Relaxed structures from a DFT study of Sn on Si's site at the single Shockley stacking fault (4,2) on (0001) in SiC (P63mc)

They can include metastable forms and reference structures, such as a clean host or a free molecule. Learned potentials proposed many of the starting structures, and made any amorphous part.

A guest at one site (C144Si143Sn), relaxed in r2SCAN:
288
Lattice="9.2357 -5.3322 0 0 10.6644 0 -1.5393 -0.8887 30.214" pbc="T T T"
Si 4.618 -2.667 0.001
Si 7.696 -2.667 0.001
Si 0 -0.001 0.001
Si 3.078 -0.001 0.001
Si 6.157 -0.001 0.001
Si 1.539 2.665 0.001
Si 4.618 2.665 0.001
Si 7.696 2.666 0.001
Si 0 5.332 0.001
Si 3.078 5.332 0.001
Si 6.157 5.332 0.001
Si 1.539 7.998 0.001
C 4.618 -2.667 1.893
C 7.697 -2.667 1.893
C 0 -0.001 1.893
C 3.079 -0.001 1.893
C 6.157 -0.001 1.893
C 1.539 2.665 1.893
C 4.618 2.665 1.893
C 7.696 2.666 1.893
C 0 5.332 1.893
C 3.079 5.332 1.893
C 6.157 5.332 1.893
C 1.539 7.998 1.893
Si 6.157 -3.555 2.517
Si 1.539 -0.889 2.517
Si 4.618 -0.889 2.517
Si 7.697 -0.889 2.517
Si 0 1.777 2.517
Si 3.079 1.777 2.517
Si 6.157 1.777 2.517
Si 1.539 4.443 2.517
Si 4.618 4.443 2.517
Si 7.696 4.443 2.517
Si 0 7.109 2.517
Si 3.079 7.109 2.517
C 6.157 -3.555 4.403
C 1.54 -0.889 4.404
C 4.618 -0.89 4.403
C 7.697 -0.889 4.403
C 0 1.777 4.404
C 3.079 1.777 4.403
C 6.157 1.777 4.403
C 1.539 4.443 4.403
C 4.618 4.443 4.403
C 7.696 4.443 4.404
C 0 7.109 4.403
C 3.079 7.109 4.403
Si 7.697 -4.444 5.029
Si 3.079 -1.778 5.029
Si 6.158 -1.778 5.028
Si 1.539 0.888 5.029
Si 4.618 0.888 5.028
Si 7.696 0.888 5.028
Si 0 3.555 5.029
Si 3.078 3.555 5.028
Si 6.157 3.554 5.029
Si 1.54 6.221 5.028
Si 4.618 6.22 5.028
Si 0 8.887 5.029
C 7.697 -4.444 6.916
C 3.08 -1.778 6.916
C 6.158 -1.777 6.914
C 1.539 0.888 6.916
C 4.618 0.887 6.914
C 7.695 0.889 6.914
C 0 3.556 6.916
C 3.078 3.555 6.914
C 6.156 3.554 6.916
C 1.54 6.221 6.914
C 4.618 6.219 6.914
C 0 8.887 6.916
Si 4.621 -2.668 7.543
Si 7.697 -2.666 7.545
Si 0 0 7.547
Si 3.079 0 7.545
Si 6.157 0 7.546
Si 1.539 2.666 7.545
Si 4.615 2.664 7.543
Si 7.696 2.666 7.545
Si 0 5.335 7.543
Si 3.079 5.332 7.546
Si 6.157 5.332 7.545
Si 1.54 7.998 7.545
C 4.625 -2.67 9.432
C 7.698 -2.666 9.438
C 0 0 9.44
C 3.078 -0.002 9.438
C 6.157 0 9.441
C 1.538 2.667 9.438
C 4.611 2.662 9.432
C 7.695 2.667 9.438
C 0 5.341 9.432
C 3.079 5.332 9.441
C 6.158 5.33 9.438
C 1.541 8 9.438
Si 7.697 -4.444 10.064
Si 3.089 -1.783 10.051
Si 6.16 -1.779 10.064
Si 1.539 0.889 10.063
Si 4.615 0.887 10.064
Si 7.696 0.892 10.064
Si 6.147 3.549 10.051
Si 0 3.566 10.051
Si 3.076 3.554 10.064
Si 1.54 6.224 10.064
Si 4.621 6.219 10.064
Si 0 8.887 10.063
C 3.1 -1.79 11.928
C 6.136 3.543 11.928
C 0 3.58 11.928
C 7.698 -4.444 11.955
C 6.164 -1.779 11.953
C 1.537 0.888 11.955
C 4.613 0.884 11.953
C 7.694 0.896 11.953
C 3.072 3.553 11.953
C 1.541 6.228 11.953
C 4.623 6.216 11.953
C 0 8.889 11.955
Si 6.16 -3.556 12.583
Si 1.571 -0.907 12.55
Si 4.626 -0.894 12.579
Si 7.697 -0.879 12.579
Si 0 1.814 12.55
Si 3.076 1.776 12.583
Si 6.148 1.773 12.579
Si 4.61 4.438 12.579
Si 7.665 4.426 12.55
Si 1.539 4.453 12.579
Si 0 7.113 12.583
Si 3.087 7.106 12.579
C 1.703 -0.983 14.406
C 0 1.966 14.406
C 7.533 4.349 14.406
C 6.165 -3.559 14.475
C 4.647 -0.899 14.472
C 7.691 -0.858 14.472
C 3.071 1.773 14.475
C 6.133 1.757 14.472
C 4.588 4.433 14.472
C 1.545 4.475 14.472
C 0 7.119 14.475
C 3.102 7.089 14.472
Si 4.627 -2.671 15.103
Si 7.684 -2.622 15.096
Sn 0 0 15.103
Si 3.123 -0.011 15.096
Si 6.157 0 15.101
Si 7.664 2.634 15.096
Si 1.551 2.711 15.096
Si 4.609 2.661 15.103
Si 0 5.343 15.103
Si 3.078 5.332 15.101
Si 6.113 5.321 15.096
Si 1.571 7.966 15.096
C 4.618 -2.666 16.994
C 7.697 -2.667 16.993
C 3.077 0 16.993
C 6.157 0 16.993
C 1.538 2.666 16.993
C 4.617 2.666 16.994
C 7.696 2.668 16.993
C 0 5.333 16.994
C 3.078 5.332 16.993
C 6.158 5.332 16.993
C 1.539 8 16.993
C 0 0 17.195
Si 3.079 -1.777 17.629
Si 6.157 -1.776 17.628
Si 4.618 0.888 17.628
Si 7.695 0.889 17.628
Si 0 3.556 17.629
Si 3.078 3.556 17.628
Si 6.156 3.555 17.629
Si 1.54 6.221 17.628
Si 4.617 6.221 17.628
Si 7.68 -4.434 17.672
Si 1.555 0.898 17.672
Si 0 8.868 17.672
C 3.077 -1.776 19.526
C 6.156 -1.776 19.523
C 4.619 0.889 19.523
C 7.695 0.887 19.523
C 0 3.553 19.526
C 3.079 3.556 19.523
C 6.158 3.556 19.526
C 1.54 6.22 19.523
C 4.616 6.221 19.523
C 7.682 -4.435 19.554
C 1.553 0.897 19.554
C 0 8.87 19.554
Si 4.617 -2.666 20.149
Si 6.157 0 20.148
Si 4.618 2.667 20.149
Si 0 5.332 20.149
Si 3.078 5.332 20.148
Si 7.693 -2.661 20.16
Si 0 0 20.155
Si 3.085 0 20.16
Si 1.542 2.672 20.16
Si 7.693 2.661 20.16
Si 6.15 5.332 20.16
Si 1.542 7.993 20.16
C 4.618 -2.667 22.037
C 7.696 -2.662 22.044
C 0 0 22.041
C 3.082 -0.002 22.044
C 6.157 0 22.037
C 1.539 2.67 22.044
C 4.617 2.665 22.037
C 7.693 2.664 22.044
C 0 5.333 22.037
C 3.078 5.332 22.037
C 6.153 5.33 22.044
C 1.542 7.996 22.044
Si 6.157 -3.555 22.671
Si 1.54 -0.889 22.672
Si 4.62 -0.89 22.672
Si 7.696 -0.886 22.672
Si 0 1.778 22.672
Si 3.078 1.777 22.671
Si 6.154 1.776 22.672
Si 1.539 4.446 22.672
Si 4.615 4.442 22.671
Si 7.695 4.443 22.671
Si 0 7.109 22.671
Si 3.08 7.108 22.672
C 6.157 -3.555 24.563
C 1.539 -0.889 24.563
C 4.619 -0.89 24.563
C 7.696 -0.887 24.563
C 0 1.777 24.563
C 3.078 1.777 24.563
C 6.155 1.776 24.563
C 1.539 4.445 24.563
C 4.616 4.442 24.563
C 7.696 4.443 24.563
C 0 7.109 24.563
C 3.08 7.109 24.563
Si 4.618 -2.667 25.188
Si 7.696 -2.666 25.186
Si 0 0 25.187
Si 3.079 -0.001 25.186
Si 6.157 0 25.188
Si 1.539 2.666 25.186
Si 4.617 2.665 25.188
Si 7.696 2.665 25.186
Si 0 5.333 25.188
Si 3.078 5.332 25.188
Si 6.156 5.332 25.186
Si 1.54 7.998 25.186
C 4.618 -2.667 27.074
C 7.696 -2.666 27.073
C 0 -0.001 27.073
C 3.079 -0.001 27.073
C 6.157 -0.001 27.074
C 1.539 2.666 27.073
C 4.617 2.666 27.074
C 7.696 2.665 27.073
C 0 5.332 27.074
C 3.078 5.332 27.074
C 6.157 5.332 27.073
C 1.539 7.998 27.073
Si 7.696 -4.444 27.698
Si 3.078 -1.778 27.699
Si 6.157 -1.778 27.699
Si 1.539 0.888 27.698
Si 4.618 0.888 27.699
Si 7.696 0.888 27.699
Si 0 3.554 27.699
Si 3.078 3.554 27.699
Si 6.157 3.554 27.699
Si 1.539 6.22 27.699
Si 4.618 6.22 27.699
Si 0 8.886 27.698
C 7.696 -4.444 29.585
C 3.078 -1.778 29.585
C 6.157 -1.778 29.585
C 1.539 0.888 29.585
C 4.618 0.888 29.585
C 7.696 0.888 29.585
C 0 3.554 29.585
C 3.078 3.554 29.585
C 6.157 3.554 29.585
C 1.539 6.22 29.585
C 4.618 6.22 29.585
C 0 8.886 29.585

A guest at one site (C144Si143Sn), relaxed in r2SCAN:
288
Lattice="9.2357 -5.3322 0 0 10.6644 0 -1.5393 -0.8887 30.214" pbc="T T T"
Si 4.618 -2.667 0.005
Si 7.697 -2.667 0.005
Si 0.001 -0.001 0.004
Si 3.079 -0.001 0.004
Si 6.158 -0.001 0.004
Si 1.54 2.665 0.004
Si 4.619 2.665 0.004
Si 7.697 2.665 0.005
Si 0.001 5.331 0.005
Si 3.079 5.331 0.004
Si 6.158 5.331 0.005
Si 1.54 7.997 0.005
C 4.618 -2.667 1.896
C 7.697 -2.667 1.896
C 0.001 -0.001 1.896
C 3.079 -0.001 1.896
C 6.158 -0.001 1.896
C 1.54 2.665 1.896
C 4.618 2.665 1.896
C 7.697 2.665 1.896
C 0.001 5.331 1.896
C 3.079 5.331 1.896
C 6.158 5.331 1.896
C 1.54 7.998 1.896
Si 6.158 -3.556 2.52
Si 1.54 -0.889 2.52
Si 4.618 -0.889 2.52
Si 7.697 -0.889 2.52
Si 0.001 1.777 2.52
Si 3.079 1.777 2.52
Si 6.158 1.777 2.52
Si 1.54 4.443 2.52
Si 4.618 4.443 2.52
Si 7.697 4.443 2.52
Si 0.001 7.109 2.52
Si 3.079 7.109 2.52
C 6.158 -3.555 4.406
C 1.54 -0.889 4.406
C 4.618 -0.889 4.406
C 7.697 -0.889 4.406
C 0.001 1.777 4.406
C 3.079 1.777 4.406
C 6.158 1.777 4.406
C 1.54 4.443 4.406
C 4.618 4.443 4.406
C 7.697 4.443 4.406
C 0 7.109 4.406
C 3.079 7.109 4.406
Si 7.697 -4.444 5.032
Si 3.079 -1.778 5.032
Si 6.158 -1.778 5.032
Si 1.54 0.888 5.032
Si 4.618 0.888 5.032
Si 7.697 0.888 5.032
Si 0.001 3.554 5.032
Si 3.079 3.554 5.032
Si 6.158 3.554 5.032
Si 1.54 6.22 5.032
Si 4.618 6.22 5.032
Si 0 8.886 5.032
C 7.697 -4.444 6.918
C 3.079 -1.778 6.918
C 6.158 -1.778 6.918
C 1.54 0.888 6.918
C 4.618 0.888 6.918
C 7.697 0.888 6.918
C 0.001 3.554 6.918
C 3.079 3.554 6.918
C 6.157 3.554 6.918
C 1.54 6.22 6.918
C 4.618 6.22 6.918
C 0 8.887 6.918
Si 4.618 -2.667 7.549
Si 7.698 -2.667 7.547
Si 0 -0.001 7.548
Si 3.079 -0.001 7.548
Si 6.158 -0.001 7.549
Si 1.54 2.665 7.548
Si 4.618 2.665 7.547
Si 7.697 2.665 7.549
Si 0 5.332 7.549
Si 3.079 5.332 7.549
Si 6.157 5.332 7.549
Si 1.54 7.999 7.547
C 4.619 -2.667 9.441
C 7.698 -2.668 9.438
C 0.001 0 9.44
C 3.079 0 9.44
C 6.158 -0.001 9.441
C 1.54 2.665 9.44
C 4.616 2.665 9.438
C 7.696 2.665 9.441
C 0 5.332 9.441
C 3.079 5.332 9.441
C 6.157 5.331 9.441
C 1.54 8 9.438
Si 7.697 -4.444 10.064
Si 3.079 -1.778 10.064
Si 6.161 -1.78 10.062
Si 1.54 0.888 10.065
Si 4.618 0.888 10.064
Si 7.697 0.888 10.066
Si 0.001 3.554 10.064
Si 3.079 3.554 10.064
Si 6.154 3.552 10.062
Si 1.54 6.224 10.062
Si 4.618 6.22 10.066
Si 0 8.887 10.064
C 6.165 -1.782 11.946
C 6.15 3.55 11.946
C 1.54 6.229 11.946
C 7.697 -4.446 11.95
C 3.08 -1.777 11.95
C 1.54 0.888 11.952
C 4.618 0.887 11.95
C 7.697 0.888 11.955
C 0.002 3.555 11.95
C 3.077 3.555 11.95
C 4.618 6.22 11.955
C -0.001 8.888 11.95
Si 6.16 -3.557 12.579
Si 1.54 -0.889 12.579
Si 4.628 -0.895 12.567
Si 7.7 -0.891 12.579
Si 0.001 1.777 12.579
Si 3.079 1.777 12.579
Si 6.155 1.775 12.579
Si 4.615 4.442 12.579
Si 7.687 4.437 12.567
Si 1.54 4.454 12.567
Si 0 7.113 12.579
Si 3.079 7.113 12.579
C 4.64 -0.901 14.444
C 7.676 4.431 14.444
C 1.54 4.467 14.444
C 6.163 -3.56 14.469
C 1.54 -0.887 14.47
C 7.704 -0.891 14.469
C 0.002 1.776 14.47
C 3.077 1.776 14.47
C 6.152 1.772 14.469
C 4.611 4.441 14.469
C -0.001 7.116 14.469
C 3.081 7.116 14.469
Si 4.627 -2.671 15.094
Si 7.701 -2.669 15.099
Si -0.03 -0.018 15.066
Si 3.109 -0.018 15.066
Si 6.166 -0.006 15.094
Si 1.54 2.701 15.066
Si 4.615 2.663 15.099
Si 7.688 2.661 15.094
Si 0.001 5.341 15.094
Si 3.078 5.341 15.094
Si 6.149 5.326 15.094
Si 1.54 8.002 15.099
C -0.162 -0.095 16.92
C 3.242 -0.095 16.92
C 1.54 2.853 16.92
C 4.643 -2.688 16.986
C 7.707 -2.672 16.991
C 6.188 -0.012 16.986
C 7.672 2.645 16.986
C 4.609 2.66 16.991
C 6.127 5.32 16.986
C -0.005 5.364 16.986
C 3.085 5.364 16.986
C 1.54 8.009 16.991
Si 7.653 -4.459 17.616
Si 3.114 -1.809 17.616
Si 6.168 -1.784 17.621
Sn 1.54 0.888 17.626
Si 4.662 0.873 17.616
Si 7.697 0.888 17.621
Si 6.147 3.548 17.621
Si -0.008 3.6 17.616
Si 3.088 3.6 17.616
Si 1.54 6.232 17.621
Si 4.618 6.22 17.621
Si -0.035 8.856 17.616
C 7.698 -4.449 19.518
C 3.082 -1.775 19.518
C 6.161 -1.78 19.518
C 4.617 0.884 19.518
C 7.697 0.888 19.519
C 0.005 3.555 19.518
C 3.075 3.555 19.518
C 6.155 3.552 19.518
C 1.54 6.223 19.518
C 4.619 6.22 19.519
C -0.002 8.89 19.518
C 1.54 0.888 19.72
Si 4.622 -2.667 20.147
Si 7.7 -2.668 20.143
Si 6.16 -0.003 20.147
Si 4.616 2.664 20.143
Si 7.694 2.665 20.147
Si 0.002 5.334 20.147
Si 3.078 5.334 20.147
Si 6.156 5.329 20.147
Si 1.54 8.001 20.143
Si -0.016 -0.011 20.193
Si 3.096 -0.011 20.193
Si 1.54 2.685 20.193
C 4.621 -2.667 22.036
C 7.699 -2.668 22.034
C 6.16 -0.003 22.036
C 4.617 2.664 22.034
C 7.694 2.665 22.036
C 0.002 5.334 22.036
C 3.078 5.334 22.036
C 6.156 5.329 22.036
C 1.54 8 22.034
C -0.014 -0.009 22.069
C 3.094 -0.009 22.069
C 1.54 2.682 22.069
Si 6.159 -3.558 22.667
Si 1.54 -0.892 22.68
Si 4.628 -0.895 22.683
Si 7.7 -0.89 22.667
Si -0.001 1.778 22.68
Si 3.082 1.778 22.68
Si 6.157 1.775 22.667
Si 4.616 4.443 22.667
Si 7.688 4.437 22.683
Si 1.54 4.453 22.683
Si 0 7.111 22.667
Si 3.08 7.111 22.667
C 6.159 -3.557 24.562
C 1.54 -0.89 24.569
C 4.624 -0.893 24.572
C 7.699 -0.89 24.562
C 0 1.777 24.569
C 3.08 1.777 24.569
C 6.157 1.775 24.562
C 1.54 4.449 24.572
C 4.617 4.443 24.562
C 7.692 4.44 24.572
C 0 7.11 24.562
C 3.08 7.11 24.562
Si 4.62 -2.669 25.19
Si 7.697 -2.667 25.189
Si -0.001 -0.002 25.191
Si 3.081 -0.002 25.191
Si 6.16 -0.001 25.19
Si 1.54 2.668 25.191
Si 4.619 2.666 25.189
Si 7.695 2.663 25.19
Si 0 5.334 25.19
Si 3.08 5.334 25.19
Si 6.155 5.331 25.19
Si 1.54 7.997 25.189
C 4.619 -2.668 27.076
C 7.696 -2.666 27.076
C 0 -0.001 27.077
C 3.08 -0.001 27.077
C 6.159 0 27.076
C 1.54 2.666 27.077
C 4.619 2.666 27.076
C 7.697 2.664 27.076
C 0 5.332 27.076
C 3.08 5.332 27.076
C 6.157 5.332 27.076
C 1.54 7.997 27.076
Si 7.697 -4.444 27.701
Si 3.079 -1.779 27.701
Si 6.158 -1.778 27.702
Si 1.54 0.888 27.701
Si 4.619 0.888 27.701
Si 7.697 0.888 27.703
Si 0 3.554 27.701
Si 3.08 3.554 27.701
Si 6.158 3.554 27.702
Si 1.54 6.22 27.702
Si 4.619 6.22 27.703
Si 0.001 8.886 27.701
C 7.697 -4.444 29.588
C 3.079 -1.778 29.588
C 6.158 -1.778 29.588
C 1.54 0.888 29.588
C 4.619 0.888 29.588
C 7.697 0.888 29.589
C 0 3.554 29.588
C 3.079 3.554 29.588
C 6.158 3.554 29.588
C 1.54 6.22 29.588
C 4.619 6.22 29.589
C 0.001 8.886 29.588

A guest at one site (C144Si143Sn), relaxed in r2SCAN:
288
Lattice="9.2357 -5.3322 0 0 10.6644 0 -1.5393 -0.8887 30.214" pbc="T T T"
Si 4.618 -2.666 -0.002
Si 7.696 -2.666 -0.002
Si 0 0 -0.002
Si 3.078 0 -0.002
Si 6.157 0 -0.002
Si 1.539 2.666 -0.002
Si 4.618 2.666 -0.002
Si 7.696 2.666 -0.002
Si 0 5.332 -0.002
Si 3.078 5.332 -0.002
Si 6.157 5.332 -0.002
Si 1.539 7.998 -0.002
C 4.617 -2.666 1.889
C 7.697 -2.666 1.889
C 0 0 1.89
C 3.078 0 1.891
C 6.157 0 1.89
C 1.539 2.666 1.891
C 4.617 2.666 1.891
C 7.696 2.666 1.889
C 0 5.332 1.889
C 3.078 5.332 1.89
C 6.157 5.332 1.889
C 1.539 7.998 1.889
Si 6.157 -3.555 2.511
Si 1.539 -0.889 2.514
Si 4.618 -0.889 2.514
Si 7.697 -0.889 2.513
Si 0 1.777 2.514
Si 3.078 1.777 2.515
Si 6.157 1.777 2.514
Si 1.539 4.443 2.514
Si 4.618 4.443 2.514
Si 7.696 4.443 2.513
Si 0 7.109 2.511
Si 3.078 7.11 2.513
C 6.157 -3.555 4.395
C 1.539 -0.889 4.401
C 4.618 -0.889 4.401
C 7.697 -0.889 4.4
C 0 1.777 4.401
C 3.078 1.777 4.403
C 6.157 1.777 4.401
C 1.539 4.443 4.401
C 4.618 4.443 4.401
C 7.695 4.443 4.4
C 0 7.109 4.395
C 3.078 7.11 4.4
Si 7.694 -4.443 5.023
Si 3.078 -1.777 5.027
Si 6.158 -1.78 5.023
Si 1.539 0.888 5.028
Si 4.618 0.888 5.028
Si 7.698 0.889 5.023
Si 0 3.554 5.027
Si 3.078 3.555 5.028
Si 6.157 3.554 5.027
Si 1.538 6.222 5.023
Si 4.619 6.222 5.023
Si -0.001 8.885 5.023
C 7.692 -4.444 6.908
C 3.078 -1.777 6.915
C 6.159 -1.782 6.908
C 1.537 0.887 6.916
C 4.62 0.887 6.916
C 7.701 0.888 6.908
C 0.001 3.554 6.915
C 3.078 3.557 6.916
C 6.156 3.554 6.915
C 1.537 6.225 6.908
C 4.62 6.225 6.908
C -0.003 8.883 6.908
Si 4.619 -2.664 7.544
Si 7.698 -2.669 7.544
Si -0.01 -0.006 7.533
Si 3.078 -0.001 7.546
Si 6.167 -0.006 7.533
Si 1.539 2.666 7.546
Si 4.618 2.666 7.546
Si 7.695 2.663 7.544
Si 0.003 5.332 7.544
Si 3.078 5.344 7.533
Si 6.154 5.332 7.544
Si 1.538 8.001 7.544
C 4.621 -2.66 9.439
C 7.701 -2.672 9.439
C -0.022 -0.013 9.415
C 3.078 0.002 9.443
C 6.179 -0.013 9.415
C 1.541 2.665 9.443
C 4.616 2.665 9.443
C 7.692 2.66 9.439
C 0.007 5.331 9.439
C 6.15 5.331 9.439
C 3.078 5.358 9.415
C 1.536 8.005 9.439
Si 1.508 0.87 10.035
Si 4.649 0.87 10.035
Si 3.078 3.591 10.035
Si 7.688 -4.449 10.064
Si 3.078 -1.774 10.067
Si 6.166 -1.782 10.064
Si 7.705 0.883 10.064
Si 0.003 3.553 10.067
Si 6.154 3.553 10.067
Si 1.54 6.231 10.064
Si 4.617 6.231 10.064
Si -0.009 8.882 10.064
C 1.376 0.794 11.89
C 4.781 0.794 11.89
C 3.078 3.743 11.89
C 7.667 -4.454 11.956
C 3.078 -1.769 11.958
C 6.181 -1.798 11.956
C 7.726 0.878 11.956
C 0.007 3.55 11.958
C 6.15 3.55 11.958
C 1.533 6.251 11.956
C 4.624 6.251 11.956
C -0.024 8.866 11.956
Si 6.157 -3.555 12.587
Si 1.508 -0.922 12.581
Si 4.649 -0.922 12.581
Si 7.705 -0.894 12.587
Si -0.044 1.766 12.581
Sn 3.079 1.777 12.591
Si 6.201 1.766 12.581
Si 7.687 4.438 12.587
Si 1.527 4.487 12.581
Si 4.63 4.487 12.581
Si 0 7.109 12.587
Si 3.078 7.119 12.587
C 6.157 -3.555 14.48
C 1.54 -0.888 14.478
C 4.617 -0.888 14.478
C 7.697 -0.889 14.479
C 0.001 1.777 14.478
C 6.156 1.777 14.478
C 1.54 4.442 14.478
C 4.617 4.442 14.478
C 7.696 4.443 14.479
C 0 7.109 14.48
C 3.079 7.11 14.479
C 3.079 1.777 14.683
Si 4.618 -2.667 15.109
Si 7.696 -2.666 15.109
Si -0.001 -0.001 15.108
Si 6.158 -0.001 15.108
Si 7.697 2.666 15.109
Si -0.001 5.332 15.109
Si 3.079 5.332 15.108
Si 6.158 5.332 15.109
Si 1.539 7.997 15.109
Si 3.079 -0.019 15.153
Si 1.523 2.675 15.153
Si 4.634 2.675 15.153
C 4.617 -2.668 16.999
C 7.695 -2.665 16.999
C 0.001 0 16.998
C 3.079 -0.017 17.03
C 6.156 0 16.998
C 1.524 2.674 17.03
C 4.633 2.674 17.03
C 7.698 2.667 16.999
C -0.002 5.332 16.999
C 3.079 5.331 16.998
C 6.159 5.332 16.999
C 1.54 7.996 16.999
Si 7.697 -4.442 17.63
Si 3.079 -1.788 17.645
Si 6.155 -1.778 17.63
Si 1.537 0.887 17.641
Si 4.62 0.887 17.641
Si 7.696 0.89 17.63
Si -0.009 3.56 17.645
Si 3.079 3.557 17.641
Si 6.166 3.56 17.645
Si 1.538 6.219 17.63
Si 4.619 6.219 17.63
Si 0.002 8.886 17.63
C 7.697 -4.442 19.524
C 3.079 -1.784 19.534
C 6.156 -1.778 19.524
C 1.538 0.888 19.531
C 4.619 0.888 19.531
C 7.696 0.89 19.524
C -0.005 3.558 19.534
C 3.079 3.555 19.531
C 6.162 3.558 19.534
C 1.538 6.219 19.524
C 4.619 6.219 19.524
C 0.002 8.887 19.524
Si 4.619 -2.669 20.152
Si 7.694 -2.666 20.152
Si -0.001 -0.001 20.151
Si 3.079 -0.002 20.152
Si 6.158 -0.001 20.151
Si 1.537 2.667 20.152
Si 4.62 2.667 20.152
Si 7.699 2.666 20.152
Si -0.002 5.334 20.152
Si 3.079 5.333 20.151
Si 6.159 5.334 20.152
Si 1.539 7.996 20.152
C 4.619 -2.667 22.038
C 7.695 -2.667 22.038
C -0.001 -0.001 22.037
C 3.078 -0.001 22.037
C 6.158 -0.001 22.037
C 1.539 2.666 22.037
C 4.618 2.666 22.037
C 7.697 2.665 22.038
C 0 5.333 22.038
C 3.078 5.333 22.037
C 6.157 5.333 22.038
C 1.538 7.997 22.038
Si 6.157 -3.555 22.67
Si 1.539 -0.889 22.668
Si 4.618 -0.889 22.668
Si 7.697 -0.889 22.668
Si -0.001 1.777 22.668
Si 3.079 1.777 22.667
Si 6.158 1.777 22.668
Si 1.539 4.444 22.668
Si 4.618 4.444 22.668
Si 7.696 4.443 22.668
Si 0 7.109 22.67
Si 3.079 7.11 22.668
C 6.157 -3.555 24.561
C 1.539 -0.889 24.56
C 4.618 -0.889 24.56
C 7.696 -0.889 24.56
C 0 1.777 24.56
C 3.078 1.777 24.559
C 6.157 1.777 24.56
C 1.539 4.443 24.56
C 4.618 4.443 24.56
C 7.696 4.443 24.56
C 0 7.109 24.561
C 3.078 7.11 24.56
Si 4.618 -2.666 25.184
Si 7.696 -2.666 25.184
Si 0 0 25.184
Si 3.078 0 25.183
Si 6.157 0 25.183
Si 1.539 2.666 25.183
Si 4.618 2.666 25.183
Si 7.696 2.666 25.184
Si 0 5.332 25.184
Si 3.078 5.332 25.183
Si 6.157 5.332 25.184
Si 1.539 7.998 25.184
C 4.618 -2.666 27.07
C 7.696 -2.666 27.07
C 0 0 27.07
C 3.078 0 27.07
C 6.157 0 27.07
C 1.539 2.666 27.07
C 4.618 2.666 27.07
C 7.696 2.666 27.07
C 0 5.332 27.07
C 3.078 5.332 27.07
C 6.157 5.332 27.07
C 1.539 7.998 27.07
Si 7.696 -4.444 27.696
Si 3.078 -1.777 27.696
Si 6.157 -1.778 27.695
Si 1.539 0.888 27.695
Si 4.618 0.888 27.695
Si 7.696 0.888 27.695
Si 0 3.554 27.696
Si 3.078 3.554 27.695
Si 6.157 3.555 27.695
Si 1.539 6.221 27.695
Si 4.618 6.221 27.695
Si 0 8.887 27.696
C 7.696 -4.444 29.582
C 3.078 -1.777 29.582
C 6.157 -1.778 29.582
C 1.539 0.888 29.582
C 4.617 0.888 29.582
C 7.696 0.888 29.582
C 0 3.554 29.582
C 3.078 3.554 29.582
C 6.157 3.555 29.582
C 1.539 6.221 29.582
C 4.618 6.221 29.582
C 0 8.887 29.582
